Relaxed structures from a DFT study of a Ge dangling bond (backed by two Ge and one O) near the interface of Al2O3 on Ge(001)

They can include metastable forms and reference structures, such as a clean host or a free molecule. Learned potentials proposed many of the starting structures, and made any amorphous part.

A periodic cell (Al104Ge192H7O180, net moment 1 μB), relaxed in HSE06:
483
Lattice="11.3521 11.3521 0 -11.3521 11.3521 0 0.9681 0.4424 29.8057" pbc="T T T"
O -2.811 8.739 0.077
O 8.523 8.733 0.072
Ge 4.877 10.499 0.336
Ge -6.346 10.56 0.428
Ge -9.3 13.308 0.523
Ge 2.044 13.318 0.54
Ge -6.969 15.583 0.484
Ge 4.373 15.592 0.484
Ge 7.389 12.735 0.612
Ge -0.753 4.89 0.73
Ge -3.888 12.778 0.67
Ge -0.77 16.237 0.741
Ge 1.083 6.566 0.802
Ge 7.451 7.449 0.817
Ge -3.882 7.452 0.816
Ge 1.067 17.908 0.806
Ge -1.463 9.703 0.861
Ge -1.486 21.056 0.856
Ge 0.291 3.041 1.922
Ge 3.307 11.649 1.921
Ge -8.017 11.65 1.895
Ge -5.381 14.291 1.919
Ge 5.948 14.273 1.9
Ge 0.292 14.406 1.936
Ge 3.066 5.741 1.961
Ge -5.515 8.802 1.979
Ge 5.786 8.781 1.965
Ge 3.066 17.111 1.959
Ge -2.512 5.846 2.094
Ge 0.237 8.477 2.092
Ge 8.732 11.421 2.135
Ge -2.517 17.212 2.101
Ge 0.237 19.837 2.071
Ge -2.569 11.427 2.165
Ge -9.607 10.125 3.223
Ge 1.732 10.125 3.248
Ge -4.03 4.397 3.347
Ge 4.458 7.242 3.343
Ge -6.889 7.267 3.33
Ge -1.101 1.551 3.355
Ge -1.072 12.912 3.387
Ge -4.022 15.765 3.368
Ge 1.746 4.312 3.466
Ge -4.014 10.02 3.529
Ge 7.307 10.011 3.509
Ge -6.73 12.95 3.489
Ge 4.614 12.952 3.495
Ge 1.752 15.681 3.471
Ge -1.181 7.227 3.622
Ge -1.177 18.594 3.616
Ge -2.566 2.976 4.769
Ge 5.927 5.848 4.792
Ge -5.424 5.853 4.772
Ge -8.275 8.69 4.768
Ge 3.075 8.681 4.772
Ge -11.015 11.492 4.766
Ge 0.343 11.491 4.798
Ge -2.559 14.333 4.781
Ge 0.305 5.752 4.876
Ge -5.375 11.495 4.906
Ge 5.967 11.489 4.902
Ge -8.199 14.304 4.904
Ge 3.149 14.313 4.911
Ge 0.304 17.115 4.876
Ge -2.591 8.66 4.97
Ge 8.752 8.665 4.958
Ge -1.15 4.36 6.248
Ge 1.69 7.246 6.244
Ge -6.838 10.063 6.239
Ge 4.51 10.059 6.242
Ge 1.692 18.605 6.241
Ge -1.114 21.463 6.246
Ge -4.017 7.206 6.296
Ge -1.114 10.108 6.263
Ge -9.634 12.878 6.274
Ge -3.94 12.924 6.273
Ge 1.726 12.882 6.289
Ge 7.408 12.919 6.265
Ge -1.145 15.721 6.253
Ge -6.8 15.775 6.263
Ge 4.555 15.786 6.257
Ge -4.016 18.565 6.299
Ge 0.272 2.96 7.672
Ge -2.555 5.788 7.675
Ge 3.124 5.835 7.673
Ge 0.267 8.65 7.678
Ge -5.425 8.66 7.682
Ge 5.926 8.662 7.685
Ge -8.222 11.463 7.693
Ge -2.525 11.513 7.702
Ge 3.135 11.461 7.7
Ge 8.83 11.514 7.693
Ge -5.382 14.343 7.679
Ge 0.273 14.317 7.678
Ge 5.971 14.346 7.672
Ge -2.555 17.144 7.677
Ge 3.126 17.193 7.671
Ge 0.265 20.007 7.672
Ge -1.121 1.569 9.124
Ge 1.695 4.4 9.086
Ge -1.154 7.222 9.11
Ge 4.525 7.247 9.101
Ge -3.977 10.077 9.092
Ge 1.693 10.058 9.087
Ge 7.378 10.079 9.09
Ge -6.8 12.903 9.101
Ge -1.121 12.923 9.127
Ge 4.557 12.905 9.1
Ge -3.951 15.734 9.102
Ge 7.401 15.732 9.101
Ge 1.699 15.757 9.086
Ge -1.152 18.579 9.108
Ge 4.525 18.602 9.102
Ge 1.692 21.412 9.084
Ge 3.087 2.943 10.513
Ge 0.292 5.818 10.541
Ge 5.979 5.829 10.469
Ge -2.578 8.648 10.534
Ge 3.086 8.645 10.508
Ge 8.775 8.65 10.533
Ge -5.356 11.515 10.547
Ge 0.313 11.497 10.504
Ge 6.001 11.518 10.546
Ge 11.665 11.498 10.503
Ge -2.554 14.322 10.545
Ge 3.089 14.296 10.512
Ge 8.799 14.321 10.544
Ge 0.293 17.173 10.541
Ge 5.98 17.181 10.467
Ge 3.085 19.999 10.507
Ge 4.557 4.395 11.822
Ge 4.558 15.748 11.822
Ge -6.851 10.082 11.876
Ge -1.134 10.117 11.882
Ge 4.503 10.083 11.874
Ge 10.219 10.117 11.882
Ge -1.099 15.706 11.949
Ge 1.683 1.528 12.004
Ge -1.1 4.352 11.95
Ge -4.011 7.217 11.959
Ge 7.342 7.218 11.958
Ge 1.687 7.271 11.982
Ge -3.923 12.912 12.019
Ge 1.684 12.88 12.003
Ge 7.431 12.913 12.02
Ge 1.687 18.625 11.982
Ge -2.523 5.785 13.327
Ge 3.17 5.773 13.262
Ge -5.499 8.665 13.309
Ge 5.855 8.666 13.309
Ge -5.419 14.402 13.315
Ge 5.934 14.403 13.315
Ge -2.523 17.137 13.326
Ge 3.17 17.126 13.261
Ge 0.259 8.777 13.36
Ge -8.22 11.434 13.399
Ge 3.134 11.434 13.398
Ge -2.41 11.509 13.423
Ge 8.943 11.51 13.425
Ge 0.259 20.131 13.36
Ge 0.201 2.876 13.464
Ge 0.202 14.229 13.462
Ge -4.016 10.096 14.603
Ge 7.337 10.097 14.603
Ge 1.794 4.317 14.652
Ge -1.176 7.321 14.69
Ge -6.71 12.854 14.722
Ge 4.643 12.854 14.722
Ge 1.795 15.67 14.651
Ge -1.176 18.673 14.689
Ge 4.471 7.201 14.76
Ge -3.889 15.676 14.781
Ge 7.462 15.677 14.782
Ge 4.47 18.552 14.761
Ge 1.641 10.153 14.922
Ge 1.64 21.505 14.923
Ge -1.231 12.983 15.144
Ge 10.121 12.983 15.146
Ge 0.409 5.901 15.835
Ge 0.408 17.253 15.834
Ge -5.087 6.056 15.999
Ge 6.265 6.055 15.999
Ge -2.813 8.586 16.04
Ge 8.539 8.586 16.04
Ge -4.917 11.849 15.983
Ge 6.436 11.85 15.983
Ge -8.253 14.145 16.114
Ge 3.1 14.146 16.113
Ge 2.779 8.358 16.162
Ge 2.778 19.71 16.163
Ge -3.432 13.824 16.392
Ge 7.921 13.826 16.393
Ge 0.571 0.441 16.574
Ge 0.572 11.794 16.572
O -3.901 7.252 16.677
O 7.451 7.251 16.676
O 1.5 7.065 16.824
O 1.498 18.418 16.824
H -0.311 5.22 17.016
H -0.313 16.572 17.013
O 1.765 1.909 17.094
O 1.765 13.262 17.093
O -2.258 9.497 17.388
O 9.095 9.496 17.387
H -5.441 11.485 17.358
H 5.913 11.487 17.359
O -4.968 14.489 17.382
O 6.385 14.49 17.381
O -7.76 9.114 17.471
O 3.592 9.114 17.47
O 3.585 14.893 17.649
O 3.584 3.54 17.65
O 5.788 5.841 17.724
O 5.787 17.195 17.724
O 0.356 10.994 18.081
O -2.645 13.673 18.061
O 8.707 13.674 18.061
O 0.356 22.345 18.082
O -4.873 9.154 18.212
O 6.48 9.154 18.211
Al -6.099 15.57 18.404
Al 5.253 15.571 18.403
Al 6.603 7.349 18.548
Al 1.841 3.145 18.579
Al 0.988 6.751 18.589
Al -4.75 7.349 18.55
Al 1.842 14.498 18.578
Al 0.987 18.103 18.588
Al -6.567 9.172 18.694
Al 4.786 9.172 18.693
O 1.689 5.085 18.806
O 1.689 16.437 18.805
O 0.059 3.058 18.984
Al -2.998 9.362 18.996
Al 8.355 9.363 18.995
Al -4.301 13.75 18.985
Al 7.051 13.752 18.985
O 0.059 14.409 18.984
O 1.26 8.32 19.183
O -5.557 12.603 19.211
O 5.794 12.605 19.21
O 1.26 19.67 19.185
O -0.601 6.198 19.332
O -0.602 17.549 19.33
O -3.209 7.568 19.392
Al 0.346 9.775 19.38
O -3.209 18.921 19.39
Al 0.346 21.127 19.381
Al -1.485 13.57 19.542
Al 9.867 13.571 19.543
O -6.29 7.673 19.577
O 5.063 7.672 19.575
O -4.756 15.286 19.735
O 6.596 15.288 19.733
O 4.365 4.77 19.83
O -1.286 9.155 19.836
O 4.365 16.125 19.829
O -1.286 20.506 19.835
O -6.893 10.387 19.931
O 4.46 10.387 19.929
Al -0.153 4.573 20.034
Al -0.154 15.924 20.033
O -3.635 10.646 20.056
O 7.718 10.648 20.053
O 2.492 3.007 20.229
Al -5.319 11.276 20.22
Al 6.034 11.277 20.217
O 2.493 14.36 20.227
Al 2.708 4.921 20.331
Al -1.563 7.428 20.329
O -3.239 13.231 20.35
Al 2.708 16.274 20.33
Al -1.564 18.779 20.328
O 8.113 13.234 20.351
O -1.081 12.047 20.558
O 10.271 12.048 20.558
O -1.585 3.732 20.682
O 1.364 10.689 20.694
O -1.586 15.083 20.681
O 1.363 22.042 20.694
O 2.954 6.57 21.081
Al -8.251 10.469 21.092
Al 3.102 10.47 21.09
Al -5.732 15.77 21.139
Al 5.621 15.774 21.137
O 2.953 17.923 21.081
O 1.063 4.96 21.277
Al 4.527 7.488 21.263
O 1.062 16.312 21.276
Al 4.526 18.842 21.265
Al -2.798 11.658 21.351
Al 8.554 11.66 21.351
Al -2.946 14.463 21.609
Al 8.408 14.465 21.61
O 5.653 6.117 21.697
O -0.186 7.366 21.717
Al 0.277 11.787 21.652
Al 11.629 11.788 21.653
O 5.653 17.473 21.698
O -0.189 18.716 21.715
O -2.575 6.974 21.82
O -2.577 18.321 21.817
Al 2.729 2.385 21.876
Al 1.395 6.604 21.923
Al 2.732 13.737 21.873
Al 1.393 17.957 21.92
O -7.835 8.984 22.008
O 3.519 8.983 22.005
O -5.089 11.506 21.994
O 6.265 11.505 21.991
O -7.899 11.998 22.015
O 3.456 11.999 22.013
O -5.107 8.502 22.114
O 6.245 8.499 22.113
O -6.786 14.643 22.064
O 4.569 14.645 22.062
O 0.977 1.887 22.328
Al -4.278 6.97 22.281
Al 7.073 6.967 22.282
O 0.978 13.239 22.324
O -4.091 15.559 22.333
O 7.264 15.568 22.327
O -2.533 13.016 22.573
O 8.819 13.018 22.575
O -2.849 10.331 22.675
O 8.505 10.329 22.669
Al -1.311 7.097 23.055
Al -4.589 9.86 23.107
Al 6.765 9.859 23.103
Al -6.444 11.94 23.061
Al 4.911 11.94 23.059
Al -1.314 18.444 23.052
O -0.07 10.882 23.154
O 11.284 10.88 23.153
O 2.582 3.241 23.502
O 2.584 14.593 23.498
O 1.712 6.694 23.583
O 1.707 18.045 23.581
Al -7.494 9.058 23.764
Al 3.862 9.057 23.76
Al -7.049 14.797 23.812
Al 4.305 14.799 23.81
O -6.237 10.367 23.869
O 5.118 10.367 23.867
O -3.958 17.778 23.95
O -3.96 6.432 23.95
Al -1.585 10.241 23.959
Al 9.769 10.238 23.954
Al 0.904 14.037 24.047
Al 0.903 2.686 24.053
Al -4.24 15.926 24.093
Al 7.112 15.933 24.088
O -0.964 5.785 24.233
O -1.338 8.453 24.173
O -0.971 17.129 24.228
O -1.343 19.799 24.17
O -6.519 13.166 24.312
Al -2.477 13.176 24.287
O 4.835 13.168 24.309
Al 8.875 13.182 24.29
O -1.046 2.89 24.419
O 4.434 7.587 24.392
O -1.049 14.236 24.419
O 4.429 18.939 24.394
O 7.375 14.112 24.541
O -6.047 16.112 24.526
O 5.305 16.115 24.526
O -8.757 10.018 24.64
O 2.6 10.021 24.634
Al 1.055 10.907 24.56
O -3.974 14.102 24.551
Al 1.052 22.261 24.563
Al 0.78 5.923 24.728
Al 0.773 17.27 24.721
O -4.215 9.105 24.833
O 7.141 9.103 24.828
O -2.309 11.552 24.986
O 9.042 11.55 24.975
O 1.325 12.58 25.049
O 1.32 1.23 25.058
O 0.875 4.238 25.185
O 0.873 15.585 25.177
Al -1.41 4.392 25.383
Al 4.902 6.328 25.438
Al -3.713 7.455 25.372
Al 7.642 7.454 25.367
Al -1.414 15.738 25.382
Al 4.897 17.682 25.442
O -0.119 10.057 25.585
O -0.128 21.407 25.58
O -3.189 4.7 25.655
O -3.192 16.045 25.66
Al -0.631 8.252 25.931
Al -0.635 19.602 25.93
Al 5.192 12.81 26.049
O 0.68 6.989 26.137
Al -6.168 12.805 26.054
O 0.67 18.333 26.132
O -4.763 11.716 26.168
O 6.594 11.716 26.157
Al -4.932 9.964 26.263
Al 6.43 9.964 26.259
Al -4.037 14.567 26.305
Al 7.317 14.576 26.294
O -2.305 7.628 26.4
Al -8.106 10.149 26.364
Al 3.259 10.158 26.355
O -2.306 18.978 26.4
O -5.014 6.873 26.471
O 6.342 6.869 26.465
O -7.632 11.936 26.467
O 3.728 11.941 26.462
O 2.751 3.103 26.687
O 3.77 5.879 26.727
Al -2.943 11.653 26.716
Al 8.409 11.653 26.7
O 2.755 14.454 26.678
O 3.761 17.227 26.725
Al -9.234 12.794 26.765
Al 2.121 12.796 26.75
O 8.543 13.477 26.829
O -5.669 14.303 26.814
O 5.691 14.303 26.814
O -6.475 9.604 26.949
O -2.817 13.474 26.867
Al 0.907 3.843 26.962
O -0.904 4.055 27.043
O 2.779 8.518 26.954
O 4.893 9.615 26.955
Al 0.902 15.187 26.952
O -0.906 15.399 27.04
O 2.756 19.864 26.967
O -9.663 10.972 27.221
O 1.703 10.974 27.22
Al 2.152 6.853 27.272
O -3.436 9.949 27.315
O 7.919 9.948 27.312
Al 2.139 18.193 27.266
Al -0.077 10.558 27.433
Al -0.09 21.911 27.427
O 0.574 2.169 27.486
O 0.577 13.513 27.473
Al 3.438 4.364 27.632
O -0.646 8.897 27.645
O -1.363 11.723 27.585
O 9.981 11.728 27.57
Al 3.426 15.716 27.634
O -0.647 20.248 27.645
Al 10.132 13.617 27.739
Al -1.214 13.614 27.751
O 1.764 5.108 27.872
Al 8.98 8.649 27.934
Al -2.373 8.653 27.93
O 1.751 16.45 27.863
Al -4.966 6.825 28.279
Al 6.4 6.813 28.272
Al 3.931 8.638 28.394
Al 3.877 19.969 28.43
O -3.356 7.462 28.898
H -5.81 10.513 28.878
O -5.134 16.543 28.884
O 6.219 16.553 28.892
O -3.346 18.796 28.894
O 2.554 7.372 28.973
Al -9.227 11.035 28.988
Al 2.163 11.046 28.979
O -8.775 12.712 29.002
O 2.573 12.729 29.013
O 2.545 18.676 28.972
O -6.106 7.801 29.063
O 5.272 7.803 29.055
H -0.378 5.039 29.17
H -0.382 16.383 29.176
O 0.457 10.74 29.297
O 0.412 22.123 29.293
O 3.944 3.768 29.375
O -8.058 9.925 29.448
O 3.412 9.991 29.397
O -1.781 13.945 29.401
O 9.511 13.929 29.374
O 3.934 15.13 29.379
O 7.181 12.061 29.643
O -4.066 12.104 29.692

A periodic cell (Al104Ge192H7O180, charge -1), relaxed in HSE06:
483
Lattice="11.3521 11.3521 0 -11.3521 11.3521 0 0.9681 0.4424 29.8057" pbc="T T T"
O -2.817 8.737 0.075
O 8.515 8.733 0.073
Ge -6.347 10.557 0.438
Ge -9.304 13.309 0.521
Ge -6.974 15.592 0.486
Ge 4.383 15.575 0.479
Ge 7.46 12.777 0.583
Ge 2.109 13.265 0.559
Ge -0.752 4.89 0.739
Ge -3.894 12.779 0.678
Ge 1.082 6.566 0.812
Ge -3.883 7.449 0.82
Ge 7.39 7.491 0.847
Ge -0.774 16.228 0.762
Ge 1.064 17.899 0.816
Ge -1.468 9.701 0.866
Ge -1.496 21.057 0.859
Ge 3.468 11.516 1.804
Ge 0.292 3.041 1.929
Ge 5.689 8.912 1.878
Ge -8.022 11.651 1.897
Ge -5.381 14.301 1.922
Ge 5.958 14.25 1.894
Ge 0.316 14.38 1.916
Ge 3.079 5.762 1.968
Ge -5.515 8.799 1.987
Ge 3.069 17.095 1.956
Ge -2.512 5.845 2.1
Ge 0.254 8.491 2.091
Ge 8.724 11.422 2.142
Ge -2.536 17.233 2.085
Ge 0.228 19.832 2.073
Ge -2.567 11.43 2.171
Ge -9.613 10.12 3.223
Ge 1.778 10.153 3.205
Ge -4.037 4.39 3.341
Ge -6.892 7.258 3.329
Ge 4.503 7.282 3.311
Ge -1.1 1.543 3.355
Ge -1.059 12.914 3.385
Ge -4.015 15.774 3.369
Ge 1.755 4.32 3.461
Ge -4.012 10.022 3.532
Ge 7.279 9.989 3.482
Ge 4.587 12.913 3.456
Ge -6.73 12.953 3.487
Ge 1.75 15.666 3.468
Ge -1.174 7.236 3.612
Ge -1.187 18.59 3.619
Ge 3.081 8.681 4.748
Ge -2.565 2.975 4.766
Ge -5.423 5.847 4.771
Ge 5.924 5.86 4.78
Ge -8.276 8.686 4.765
Ge -11.013 11.491 4.77
Ge 0.363 11.479 4.777
Ge -2.556 14.332 4.774
Ge 0.309 5.757 4.871
Ge 8.742 8.678 4.944
Ge -5.376 11.496 4.905
Ge 5.972 11.494 4.882
Ge -8.197 14.309 4.904
Ge 3.164 14.297 4.891
Ge 0.305 17.111 4.865
Ge -2.585 8.66 4.969
Ge -1.148 4.362 6.24
Ge 1.699 7.254 6.232
Ge -6.839 10.062 6.236
Ge 4.514 10.061 6.224
Ge -1.143 15.719 6.249
Ge 4.552 15.777 6.248
Ge 1.689 18.6 6.237
Ge -1.117 21.459 6.242
Ge -4.015 7.205 6.291
Ge -1.102 10.112 6.253
Ge -9.631 12.879 6.272
Ge -3.937 12.926 6.269
Ge 1.731 12.88 6.277
Ge 7.406 12.915 6.257
Ge -6.794 15.782 6.256
Ge -4.013 18.568 6.291
Ge 0.273 2.962 7.668
Ge -2.552 5.787 7.671
Ge 3.125 5.837 7.666
Ge 0.272 8.649 7.671
Ge -5.423 8.659 7.678
Ge 5.926 8.665 7.675
Ge -8.22 11.463 7.691
Ge -2.52 11.511 7.693
Ge 3.139 11.459 7.689
Ge 8.83 11.515 7.688
Ge -5.381 14.346 7.674
Ge 0.278 14.313 7.669
Ge 5.974 14.345 7.666
Ge -2.554 17.146 7.67
Ge 3.129 17.189 7.664
Ge 0.265 20.007 7.667
Ge -1.121 1.569 9.119
Ge -3.951 4.379 9.096
Ge 1.698 4.402 9.081
Ge -1.15 7.223 9.104
Ge 4.527 7.249 9.095
Ge -3.974 10.078 9.087
Ge 1.697 10.059 9.08
Ge 7.378 10.079 9.083
Ge -6.797 12.903 9.097
Ge -1.118 12.923 9.121
Ge 4.558 12.904 9.094
Ge -3.949 15.736 9.098
Ge 1.7 15.755 9.081
Ge -1.151 18.577 9.104
Ge 4.525 18.6 9.097
Ge 1.692 21.411 9.08
Ge 3.088 2.943 10.509
Ge 0.294 5.818 10.538
Ge 5.981 5.83 10.464
Ge -2.575 8.648 10.529
Ge 3.088 8.645 10.503
Ge 8.776 8.651 10.528
Ge -5.353 11.515 10.543
Ge 0.316 11.497 10.499
Ge 6.002 11.518 10.541
Ge 11.666 11.498 10.5
Ge -2.551 14.322 10.54
Ge 3.092 14.295 10.507
Ge 8.801 14.321 10.54
Ge 0.295 17.172 10.537
Ge 5.981 17.181 10.463
Ge 3.087 19.999 10.503
Ge 4.559 4.396 11.819
Ge 4.559 15.747 11.819
Ge -1.099 4.352 11.948
Ge -6.85 10.082 11.873
Ge -1.131 10.117 11.878
Ge 4.505 10.083 11.87
Ge 10.219 10.117 11.879
Ge -1.098 15.705 11.947
Ge 1.684 1.528 12.001
Ge -4.009 7.216 11.955
Ge 7.343 7.218 11.955
Ge 1.689 7.272 11.978
Ge -3.921 12.914 12.015
Ge 1.686 12.88 11.999
Ge 7.432 12.913 12.016
Ge 1.689 18.624 11.979
Ge -2.523 5.784 13.325
Ge 3.172 5.774 13.259
Ge -5.497 8.665 13.306
Ge 5.857 8.667 13.306
Ge -5.417 14.403 13.313
Ge 5.936 14.403 13.313
Ge -2.522 17.138 13.325
Ge 3.172 17.126 13.258
Ge 0.261 8.778 13.357
Ge -8.218 11.435 13.397
Ge 3.135 11.435 13.395
Ge -2.408 11.509 13.42
Ge 8.945 11.511 13.422
Ge 0.261 20.131 13.358
Ge 0.203 2.877 13.462
Ge 0.204 14.228 13.46
Ge -4.014 10.097 14.599
Ge 7.339 10.098 14.601
Ge 1.796 4.318 14.651
Ge -1.176 7.322 14.688
Ge -6.709 12.855 14.721
Ge 4.644 12.855 14.72
Ge 1.795 15.67 14.65
Ge -1.175 18.675 14.689
Ge 4.472 7.201 14.759
Ge -3.889 15.678 14.781
Ge 7.464 15.677 14.782
Ge 4.471 18.552 14.759
Ge 1.643 10.153 14.92
Ge 1.642 21.506 14.922
Ge -1.229 12.982 15.143
Ge 10.123 12.983 15.146
Ge 0.409 5.902 15.833
Ge 0.409 17.254 15.834
Ge -5.088 6.056 15.999
Ge 6.266 6.057 16
Ge -2.814 8.587 16.038
Ge 8.54 8.588 16.04
Ge -4.914 11.85 15.979
Ge 6.437 11.85 15.982
Ge -8.252 14.146 16.114
Ge 3.1 14.146 16.113
Ge 2.781 8.359 16.162
Ge 2.78 19.71 16.161
Ge -3.428 13.825 16.391
Ge 7.924 13.824 16.395
Ge 0.573 0.44 16.574
Ge 0.573 11.791 16.572
O -3.904 7.254 16.678
O 7.45 7.255 16.679
O 1.499 7.066 16.825
O 1.499 18.417 16.826
H -0.31 5.221 17.014
H -0.311 16.573 17.014
O 1.766 1.911 17.096
O 1.767 13.26 17.095
O -2.26 9.498 17.387
O 9.093 9.499 17.39
H -5.436 11.481 17.354
H 5.916 11.483 17.358
O -4.966 14.489 17.384
O 6.386 14.489 17.386
O -7.76 9.113 17.473
O 3.593 9.112 17.473
O 3.586 3.541 17.652
O 5.789 5.843 17.726
O 3.585 14.892 17.652
O 5.787 17.194 17.725
O 0.359 10.991 18.082
O -2.644 13.671 18.062
O 8.708 13.672 18.067
O 0.359 22.345 18.085
O -4.874 9.154 18.215
O 6.48 9.156 18.217
Al -6.097 15.571 18.405
Al 5.254 15.57 18.405
Al -4.75 7.349 18.549
Al 1.842 3.146 18.58
Al 0.987 6.749 18.587
Al 6.603 7.351 18.551
Al 1.844 14.496 18.579
Al 0.988 18.102 18.589
Al -6.568 9.171 18.696
Al 4.786 9.172 18.697
O 1.691 5.085 18.806
O 1.689 16.436 18.808
O 0.059 3.057 18.989
Al -2.998 9.362 18.996
Al 8.356 9.363 18.999
Al -4.3 13.75 18.985
Al 7.053 13.752 18.989
O 0.06 14.408 18.985
O 1.259 8.316 19.188
O -5.556 12.602 19.212
O 5.799 12.602 19.213
O 1.261 19.67 19.187
O -0.603 6.195 19.33
O -0.601 17.549 19.332
O -3.209 7.568 19.39
Al 0.347 9.774 19.382
O -3.208 18.921 19.392
Al 0.347 21.127 19.384
Al -1.484 13.568 19.544
Al 9.867 13.569 19.55
O -6.291 7.672 19.579
O 5.063 7.673 19.58
O -4.754 15.286 19.735
O 6.596 15.288 19.736
O 4.367 4.771 19.832
O -1.286 9.153 19.834
O 4.365 16.122 19.832
O -1.284 20.505 19.837
O -6.894 10.386 19.933
O 4.46 10.389 19.933
Al -0.153 4.572 20.037
Al -0.152 15.923 20.034
O -3.634 10.646 20.057
O 7.721 10.646 20.06
O 2.495 3.009 20.229
Al -5.318 11.275 20.22
Al 6.036 11.275 20.222
O 2.493 14.359 20.23
Al 2.71 4.922 20.332
Al -1.564 7.427 20.328
Al 2.708 16.273 20.332
Al -1.562 18.779 20.331
O -3.238 13.232 20.352
O 8.113 13.234 20.358
O -1.081 12.046 20.56
O 10.269 12.047 20.565
O -1.584 3.731 20.688
O 1.364 10.689 20.696
O -1.584 15.082 20.682
O 1.362 22.04 20.699
O 2.956 6.571 21.084
Al -8.251 10.467 21.095
Al 3.103 10.47 21.095
Al -5.728 15.771 21.14
Al 5.621 15.77 21.142
O 2.953 17.921 21.084
O 1.063 4.963 21.276
Al 4.529 7.49 21.27
O 1.062 16.311 21.277
Al 4.526 18.841 21.268
Al -2.8 11.657 21.356
Al 8.549 11.659 21.364
Al -2.943 14.462 21.612
Al 8.41 14.462 21.62
O 5.656 6.119 21.698
O -0.19 7.365 21.712
Al 0.276 11.786 21.656
Al 11.626 11.785 21.66
O 5.652 17.471 21.698
O -0.188 18.717 21.72
O -2.577 6.969 21.817
O -2.575 18.324 21.818
Al 2.733 2.382 21.874
Al 1.394 6.608 21.92
Al 2.73 13.737 21.878
Al 1.393 17.954 21.925
O -7.836 8.982 22.01
O 3.519 8.985 22.008
O -5.085 11.507 21.993
O 6.269 11.511 21.994
O -7.896 11.997 22.014
O 3.457 11.999 22.015
O -5.106 8.5 22.113
O 6.25 8.502 22.114
O -6.776 14.639 22.064
O 4.568 14.643 22.067
O 0.979 1.886 22.325
Al -4.279 6.968 22.283
Al 7.075 6.969 22.285
O 0.978 13.238 22.326
O -4.085 15.565 22.331
O 7.261 15.564 22.333
O -2.535 13.015 22.576
O 8.818 13.017 22.585
O -2.847 10.328 22.677
O 8.505 10.332 22.685
Al -1.313 7.094 23.053
Al -4.587 9.856 23.11
Al 6.767 9.856 23.114
Al -6.441 11.939 23.061
Al 4.913 11.941 23.062
Al -1.315 18.449 23.058
O -0.07 10.882 23.157
O 11.279 10.883 23.162
O 2.588 3.238 23.494
O 2.582 14.593 23.501
O 1.702 6.705 23.58
O 1.708 18.041 23.585
Al -7.495 9.056 23.768
Al 3.86 9.058 23.766
Al -7.044 14.795 23.811
Al 4.303 14.797 23.816
O -6.238 10.364 23.864
O 5.118 10.367 23.864
O -3.96 6.43 23.95
Al -1.582 10.239 23.966
Al 9.766 10.244 23.98
O -3.954 17.783 23.951
Al 0.909 2.686 24.05
Al 0.903 14.036 24.054
Al -4.239 15.93 24.092
Al 7.107 15.931 24.094
O -0.968 5.777 24.225
O -1.343 8.447 24.171
O -0.971 17.13 24.228
O -1.348 19.8 24.179
O -6.52 13.163 24.313
Al -2.481 13.178 24.292
O 4.833 13.166 24.314
Al 8.873 13.18 24.302
O -1.048 2.89 24.421
O 4.433 7.579 24.377
O -1.051 14.237 24.417
O 4.428 18.934 24.392
O -3.979 14.106 24.547
O -6.045 16.113 24.523
O 5.301 16.115 24.528
O -8.761 10.013 24.642
O 2.596 10.02 24.637
Al 1.052 10.909 24.568
O 7.375 14.112 24.552
Al 1.051 22.26 24.57
Al 0.776 5.921 24.722
Al 0.771 17.271 24.727
O -4.218 9.102 24.832
O 7.14 9.104 24.835
O -2.317 11.551 24.983
O 9.031 11.556 24.999
O 1.327 1.229 25.052
O 1.323 12.581 25.055
O 0.89 4.236 25.168
O 0.868 15.585 25.179
Al -1.42 4.393 25.38
Al 4.9 6.33 25.437
Al -3.717 7.452 25.374
Al 7.643 7.454 25.376
Al -1.414 15.738 25.382
Al 4.891 17.681 25.448
O -0.134 10.056 25.579
O -0.139 21.412 25.582
O -3.196 4.704 25.659
O -3.193 16.047 25.657
Al -0.637 8.248 25.933
Al -0.643 19.602 25.941
O 0.668 6.979 26.134
Al -6.171 12.804 26.056
Al 5.183 12.808 26.058
O 0.664 18.334 26.136
O -4.767 11.713 26.167
O 6.588 11.719 26.18
Al -4.934 9.96 26.265
Al 6.428 9.963 26.268
Al -4.041 14.571 26.302
Al 7.312 14.579 26.307
O -2.31 7.626 26.401
Al -8.11 10.144 26.37
Al 3.246 10.151 26.364
O -2.309 18.976 26.413
O -5.018 6.871 26.471
O 6.34 6.866 26.465
O -7.631 11.929 26.467
O 3.721 11.936 26.47
O 2.767 3.099 26.672
O 3.766 5.874 26.718
Al -2.95 11.653 26.713
Al 8.4 11.669 26.742
O 2.749 14.453 26.681
O 3.757 17.223 26.729
Al -9.228 12.794 26.764
Al 2.118 12.794 26.771
O -5.671 14.302 26.812
O 5.683 14.305 26.813
Al 0.915 3.843 26.944
O -6.478 9.596 26.941
O 4.879 9.594 26.927
O -2.82 13.476 26.853
O 8.547 13.497 26.853
O -0.892 4.066 27.029
O 2.758 8.507 26.951
Al 0.898 15.186 26.958
O -0.911 15.4 27.039
O 2.751 19.859 26.969
O -9.667 10.971 27.219
O 1.687 10.972 27.216
Al 2.142 6.841 27.269
O -3.439 9.947 27.313
O 7.921 9.947 27.32
Al 2.132 18.189 27.274
Al -0.09 10.56 27.435
Al -0.095 21.916 27.436
O 0.584 2.173 27.467
O 0.567 13.512 27.473
Al 3.444 4.359 27.629
O -0.65 8.896 27.643
O -1.375 11.725 27.578
O 9.987 11.744 27.581
Al 3.422 15.711 27.646
O -0.649 20.252 27.649
Al 10.149 13.635 27.745
Al -1.222 13.615 27.751
O 1.767 5.097 27.862
Al -2.376 8.652 27.936
O 1.745 16.449 27.864
Al 8.979 8.646 27.959
Al -4.968 6.822 28.281
Al 6.393 6.813 28.275
Al 3.892 8.619 28.406
Al 3.869 19.962 28.436
O -3.36 7.461 28.899
H -5.808 10.506 28.888
O -5.14 16.538 28.877
O 6.227 16.55 28.886
O -3.367 18.805 28.906
O 2.539 7.343 28.97
O 5.243 7.785 29.046
Al -9.231 11.036 28.989
Al 2.134 11.046 28.984
O -8.777 12.713 28.996
O 2.562 12.725 29.007
O 2.539 18.675 28.978
O -6.109 7.798 29.06
H -0.364 5.052 29.172
H -0.369 16.394 29.186
O 0.425 10.758 29.293
O 0.411 22.12 29.295
O 3.942 3.766 29.372
O -8.059 9.928 29.441
O 3.331 9.948 29.401
O -1.797 13.944 29.395
O 9.623 13.989 29.399
O 3.942 15.125 29.373
O 7.346 12.157 29.478
Ge 5.946 10.969 29.671
O -4.071 12.103 29.698
